Relaxed surfaces of Y3Se2As (Immm)

Miller indices refer to the conventional cell with roughly a = 4.1 Å, b = 5.8 Å, c = 12.3 Å. A slab's termination, or an adsorbate's site, needn't be the most stable one. Unless it was free, the lattice is the bulk crystal's, which may come from another functional.

A (010) slab (5 As, 10 Se and 15 Y atoms), relaxed in r2SCAN:
30
Lattice="4.0895 0 0 0 12.3102 0 0 0 26.8386" pbc="T T F"
Se 2.045 2.051 7.452
As 2.045 6.155 7.525
Se 2.045 10.26 7.452
Y 0 0 7.844
Y 0 4.193 7.798
Y 0 8.117 7.798
Y 2.045 1.957 10.439
Y 2.045 10.353 10.439
Y 2.045 6.155 10.5
As 0 0 10.592
Se 0 4.078 10.573
Se 0 8.232 10.573
Y 0 0 13.419
Se 2.045 2.076 13.419
Y 0 4.194 13.419
As 2.045 6.155 13.419
Y 0 8.116 13.419
Se 2.045 10.234 13.419
As 0 0 16.247
Se 0 4.078 16.265
Y 2.045 6.155 16.339
Se 0 8.232 16.265
Y 2.045 1.957 16.4
Y 2.045 10.353 16.4
Y 0 0 18.994
Y 0 4.193 19.041
Y 0 8.117 19.041
As 2.045 6.155 19.314
Se 2.045 2.051 19.387
Se 2.045 10.26 19.387

A (103) slab (5 As, 10 Se and 15 Y atoms), relaxed in r2SCAN:
30
Lattice="5.7693 0 0 -2.8847 8.6899 0 0 0 27.0262" pbc="T T F"
As 0 2.936 7.538
Se 0 8.679 7.543
Se 2.885 5.837 7.598
Y 0 0.108 7.896
Y 2.885 2.908 7.894
Y 0 5.74 7.902
Y 2.885 0.041 10.531
Y 0 2.86 10.492
As 0 0.028 10.639
Y 2.885 5.884 10.617
Se 2.885 2.95 10.693
Se 0 5.8 10.669
Y 2.885 8.665 13.435
Se 2.885 0.056 13.528
Se 0 2.919 13.498
Y 0 5.833 13.513
As 2.885 5.833 13.513
Y 2.885 3 13.591
Se 0 0.025 16.334
As 2.885 2.947 16.387
Y 2.885 5.781 16.409
Se 0 5.866 16.357
Y 2.885 0.115 16.534
Y 0 2.935 16.496
Y 0 0.067 19.132
Y 2.885 2.867 19.13
Y 0 5.925 19.124
Se 2.885 5.828 19.428
As 2.885 0.039 19.488
Se 0 2.986 19.483

A (105) slab (5 As, 10 Se and 15 Y atoms), relaxed in r2SCAN:
30
Lattice="5.7693 0 0 -2.8847 11.9336 0 0 0 25.1852" pbc="T T F"
Se 0 7.197 7.533
Y 2.885 7.364 7.868
As 2.885 10.033 8.3
Y 0 9.899 8.596
Se 2.885 0.804 9.026
Y 0 0.683 9.358
Se 0 3.533 9.645
Y 2.885 3.519 9.97
Y 0 6.343 10.37
As 2.885 6.348 10.407
Y 2.885 9.122 11.142
Se 0 9.17 11.251
Y 2.885 0.067 12.011
Se 2.885 11.928 12.02
Y 0 2.846 12.593
As 2.885 2.846 12.593
Y 2.885 5.624 13.175
Se 0 5.697 13.165
Se 2.885 8.455 13.934
Y 0 8.503 14.043
As 0 11.277 14.778
Y 2.885 11.283 14.816
Y 2.885 2.173 15.215
Se 0 2.158 15.54
Y 0 5.008 15.828
Se 2.885 4.887 16.16
Y 2.885 7.726 16.589
As 0 7.592 16.886
Y 0 10.261 17.317
Se 2.885 10.428 17.653

A (001) slab (3 As, 6 Se and 9 Y atoms), relaxed in r2SCAN:
18
Lattice="4.0895 0 0 0 5.7693 0 0 0 31.7625" pbc="T T F"
Se 2.045 0 7.584
Y 2.045 2.885 7.934
Y 0 0 9.643
As 0 2.885 9.757
Y 2.045 2.885 11.705
Se 2.045 0 11.786
Se 0 2.885 13.817
Y 0 0 13.922
As 2.045 0 15.881
Y 2.045 2.885 15.881
Y 0 0 17.841
Se 0 2.885 17.946
Se 2.045 0 19.976
Y 2.045 2.885 20.058
As 0 2.885 22.005
Y 0 0 22.119
Y 2.045 2.885 23.828
Se 2.045 0 24.179
